Relaxed structures: I4/m Nb5Se4(110) on Fm-3m MgSe(100)

5 cells of Nb5Se4(110) on 8 of MgSe(100), with [1-13] along [01-3]; the film is strained by +0.1% and −1.6% in the plane and +0.6% along its normal. The learned potential PET-MAD placed the film on the substrate, for up to three pairs of terminations. DFT then relaxed up to 6 Å on each side of the interface, with the rest of the substrate held and the rest of the film rigid, and the same atoms of each slab alone.

The interface (56 Mg, 50 Nb and 96 Se atoms), relaxed in r2SCAN+rVV10:
202
Lattice="3.8544 7.7089 0 -11.5633 7.7089 0 0 0 44.8" pbc="T T F"
Se -1.921 1.92 6.829
Se -5.775 5.774 6.829
Se -1.921 5.774 6.829
Se 1.934 5.774 6.829
Se -9.63 9.629 6.829
Se -5.775 9.629 6.829
Se -1.921 9.629 6.829
Se -5.775 13.483 6.829
Mg -3.849 3.851 7.043
Mg 0.005 3.851 7.043
Mg -11.558 7.705 7.043
Mg -7.704 7.705 7.043
Mg -3.849 7.705 7.043
Mg 0.005 7.705 7.043
Mg -7.704 11.559 7.043
Mg -3.849 11.559 7.043
Mg -1.926 1.928 9.566
Mg -5.781 5.783 9.566
Mg -1.926 5.783 9.566
Mg 1.928 5.783 9.566
Mg -9.635 9.637 9.566
Mg -5.781 9.637 9.566
Mg -1.926 9.637 9.566
Mg -5.781 13.492 9.566
Se -3.856 3.852 9.673
Se -0.002 3.852 9.673
Se -7.71 7.706 9.673
Se -3.856 7.706 9.673
Se -0.002 7.706 9.673
Se 3.853 7.706 9.673
Se -7.71 11.561 9.673
Se -3.856 11.561 9.673
Mg 0 0 12.361
Se -1.927 1.927 12.361
Mg -3.854 3.854 12.361
Mg 0 3.854 12.361
Se -5.782 5.782 12.361
Se -1.927 5.782 12.361
Se 1.927 5.782 12.361
Mg -7.709 7.709 12.361
Mg -3.854 7.709 12.361
Mg 0 7.709 12.361
Se -9.636 9.636 12.361
Se -5.782 9.636 12.361
Se -1.927 9.636 12.361
Mg -7.709 11.563 12.361
Mg -3.854 11.563 12.361
Se -5.782 13.491 12.361
Se 0 0 15.086
Mg -1.927 1.927 15.086
Se -3.854 3.854 15.086
Se 0 3.854 15.086
Mg -5.782 5.782 15.086
Mg -1.927 5.782 15.086
Mg 1.927 5.782 15.086
Se -7.709 7.709 15.086
Se -3.854 7.709 15.086
Se 0 7.709 15.086
Mg -9.636 9.636 15.086
Mg -5.782 9.636 15.086
Mg -1.927 9.636 15.086
Se -7.709 11.563 15.086
Se -3.854 11.563 15.086
Mg -5.782 13.491 15.086
Mg 0 0 17.812
Se -1.927 1.927 17.812
Mg -3.854 3.854 17.812
Mg 0 3.854 17.812
Se -5.782 5.782 17.812
Se -1.927 5.782 17.812
Se 1.927 5.782 17.812
Mg -7.709 7.709 17.812
Mg -3.854 7.709 17.812
Mg 0 7.709 17.812
Se -9.636 9.636 17.812
Se -5.782 9.636 17.812
Se -1.927 9.636 17.812
Mg -7.709 11.563 17.812
Mg -3.854 11.563 17.812
Se -5.782 13.491 17.812
Mg -1.931 1.95 20.521
Se -3.898 3.856 20.539
Se 0.032 3.871 20.502
Se -7.733 7.71 20.521
Se -0.005 7.714 20.495
Mg -5.766 9.628 20.509
Se -3.835 11.553 20.518
Mg -5.785 5.76 20.571
Mg -1.949 5.781 20.592
Mg 1.906 5.812 20.563
Se -11.54 7.727 20.553
Se -3.861 7.684 20.583
Mg -1.915 9.609 20.615
Mg -9.636 9.678 20.57
Se -7.746 11.592 20.566
Mg -5.796 13.489 20.605
Se -1.885 1.964 23.134
Mg -7.742 7.749 23.125
Se -5.758 9.607 23.114
Mg -0.046 0.034 23.222
Mg -0.052 3.879 23.157
Mg -0.008 7.711 23.158
Mg -3.943 11.508 23.17
Mg -3.812 3.857 23.255
Se -1.94 5.777 23.267
Mg -7.66 11.595 23.266
Se -5.815 13.556 23.327
Se -5.966 5.628 23.446
Se 1.814 5.829 23.4
Mg -3.807 7.712 23.369
Se -1.818 9.586 23.506
Se -9.611 9.752 23.589
Se -4.595 7.232 25.933
Se -3.371 3.935 26.081
Se 2.116 8.496 26.16
Se -6.461 10.083 26.222
Se -7.899 13.144 26.171
Nb -5.842 4.905 26.374
Nb 1.133 6.075 26.378
Nb -0.424 9.188 26.425
Nb -8.978 10.788 26.436
Nb -7.169 7.554 26.526
Se 0.076 3.707 26.831
Se -1.379 6.817 26.899
Se -9.774 8.322 26.928
Se -2.886 10.032 26.877
Se -4.487 12.983 26.932
Nb -1.951 2.656 28.038
Nb -3.553 5.898 27.995
Nb -4.937 8.775 28.047
Nb 3.513 7.311 28.14
Nb -6.559 11.991 28.13
Nb -4.686 3.281 28.495
Nb 2.27 4.812 28.547
Nb 0.742 7.842 28.532
Nb -7.757 9.426 28.563
Nb -6.25 6.322 28.657
Nb 1.054 2.291 28.956
Nb -0.461 5.311 28.973
Nb -8.979 6.871 29.032
Nb -2.002 8.458 28.962
Nb -3.582 11.513 29.002
Se -2.632 4.29 30.033
Se -1.056 1.222 30.109
Se -4.107 7.374 30.134
Se -5.685 10.433 30.104
Se -7.2 13.539 30.181
Nb -5.062 4.981 30.825
Nb 1.876 6.522 30.825
Nb -6.604 8.064 30.825
Nb 0.334 9.606 30.825
Nb -8.146 11.148 30.825
Se 0.818 4.074 30.948
Se -7.662 5.616 30.948
Se -0.724 7.158 30.948
Se -9.203 8.7 30.948
Se -2.265 10.242 30.948
Se -2.521 2.39 33.184
Se -4.063 5.474 33.184
Se 2.875 7.016 33.184
Se -5.604 8.557 33.184
Se -7.146 11.641 33.184
Nb 1.819 4.565 33.314
Nb -6.661 6.106 33.314
Nb 0.277 7.648 33.314
Nb -8.203 9.19 33.314
Nb -1.265 10.732 33.314
Se 0.895 2.175 33.967
Se -0.646 5.259 33.967
Se -9.126 6.8 33.967
Se -2.188 8.342 33.967
Se -3.73 11.426 33.967
Nb -1.189 1.13 35.119
Nb -2.731 4.214 35.119
Nb -4.273 7.298 35.119
Nb -5.814 10.381 35.119
Nb -7.356 13.465 35.119
Nb -5.525 4.747 35.554
Nb 1.413 6.289 35.554
Nb -7.067 7.83 35.554
Nb -0.129 9.372 35.554
Nb -8.609 10.914 35.554
Nb 0.189 3.748 36.022
Nb -1.352 6.832 36.022
Nb -9.832 8.373 36.022
Nb -2.894 9.915 36.022
Nb -4.436 12.999 36.022
Se -1.856 2.721 37.217
Se -3.398 5.805 37.217
Se 3.54 7.347 37.217
Se -4.939 8.889 37.217
Se -6.481 11.972 37.217
Nb -4.348 3.404 37.566
Nb -5.89 6.488 37.566
Nb 1.048 8.03 37.566
Nb -7.431 9.571 37.566
Nb -8.973 12.655 37.566
Se 0.053 5.603 38.003
Se -8.427 7.145 38.003
Se -1.489 8.687 38.003
Se -9.969 10.229 38.003
Se -3.031 11.771 38.003

The strained slab of I4/m Nb5Se4(110) alone (50 Nb and 40 Se atoms), relaxed in r2SCAN+rVV10:
90
Lattice="3.8544 7.7089 0 -11.5633 7.7089 0 0 0 25.6" pbc="T T F"
Se -3.442 3.863 6.861
Se -4.998 7.025 6.851
Se 2.037 8.586 6.854
Se -6.428 10.105 6.865
Se -8.165 13.094 6.87
Nb -5.925 4.625 7.318
Nb 0.895 6.279 7.324
Nb -7.543 7.745 7.32
Nb -0.5 9.084 7.317
Nb -8.96 10.583 7.319
Se -1.622 6.766 7.371
Se -10.073 8.275 7.364
Se -4.58 12.987 7.54
Se 0.115 3.757 7.566
Se -3.004 9.907 7.55
Nb -1.929 2.729 8.831
Nb -3.536 5.799 8.82
Nb 3.431 7.322 8.836
Nb -5.012 8.893 8.84
Nb -6.586 11.999 8.821
Nb -4.688 3.262 9.321
Nb 2.217 4.808 9.316
Nb -6.248 6.392 9.331
Nb 0.749 7.947 9.375
Nb -7.718 9.467 9.367
Nb 1.081 2.213 9.613
Nb -0.548 5.447 9.611
Nb -9.028 6.963 9.617
Nb -2.033 8.404 9.623
Nb -3.587 11.547 9.66
Se -2.606 4.325 10.843
Se -1.024 1.252 10.882
Se -4.142 7.399 10.866
Se -5.657 10.508 10.874
Se -7.242 13.564 10.858
Nb -5.087 5.007 11.548
Nb 1.851 6.549 11.548
Nb -6.629 8.091 11.548
Nb 0.309 9.633 11.548
Nb -8.171 11.174 11.548
Se 0.793 4.101 11.672
Se -7.687 5.643 11.672
Se -0.749 7.185 11.672
Se -9.228 8.727 11.672
Se -2.29 10.268 11.672
Se -2.546 2.417 13.907
Se -4.088 5.5 13.907
Se 2.85 7.042 13.907
Se -5.629 8.584 13.907
Se -7.171 11.668 13.907
Nb 1.794 4.592 14.037
Nb -6.686 6.133 14.037
Nb 0.252 7.675 14.037
Nb -8.228 9.217 14.037
Nb -1.29 10.759 14.037
Se 0.87 2.202 14.69
Se -0.671 5.285 14.69
Se -9.151 6.827 14.69
Se -2.213 8.369 14.69
Se -3.755 11.452 14.69
Nb -1.214 1.157 15.843
Nb -2.756 4.241 15.843
Nb -4.298 7.324 15.843
Nb -5.839 10.408 15.843
Nb -7.381 13.491 15.843
Nb -5.55 4.774 16.278
Nb 1.388 6.315 16.278
Nb -7.092 7.857 16.278
Nb -0.154 9.399 16.278
Nb -8.634 10.941 16.278
Nb 0.164 3.775 16.745
Nb -1.377 6.858 16.745
Nb -9.857 8.4 16.745
Nb -2.919 9.942 16.745
Nb -4.461 13.025 16.745
Se -1.881 2.748 17.94
Se -3.423 5.832 17.94
Se 3.515 7.373 17.94
Se -4.965 8.915 17.94
Se -6.506 11.999 17.94
Nb -4.373 3.431 18.29
Nb -5.915 6.514 18.29
Nb 1.023 8.056 18.29
Nb -7.457 9.598 18.29
Nb -8.998 12.682 18.29
Se 0.028 5.63 18.726
Se -8.452 7.172 18.726
Se -1.514 8.714 18.726
Se -9.994 10.255 18.726
Se -3.056 11.797 18.726
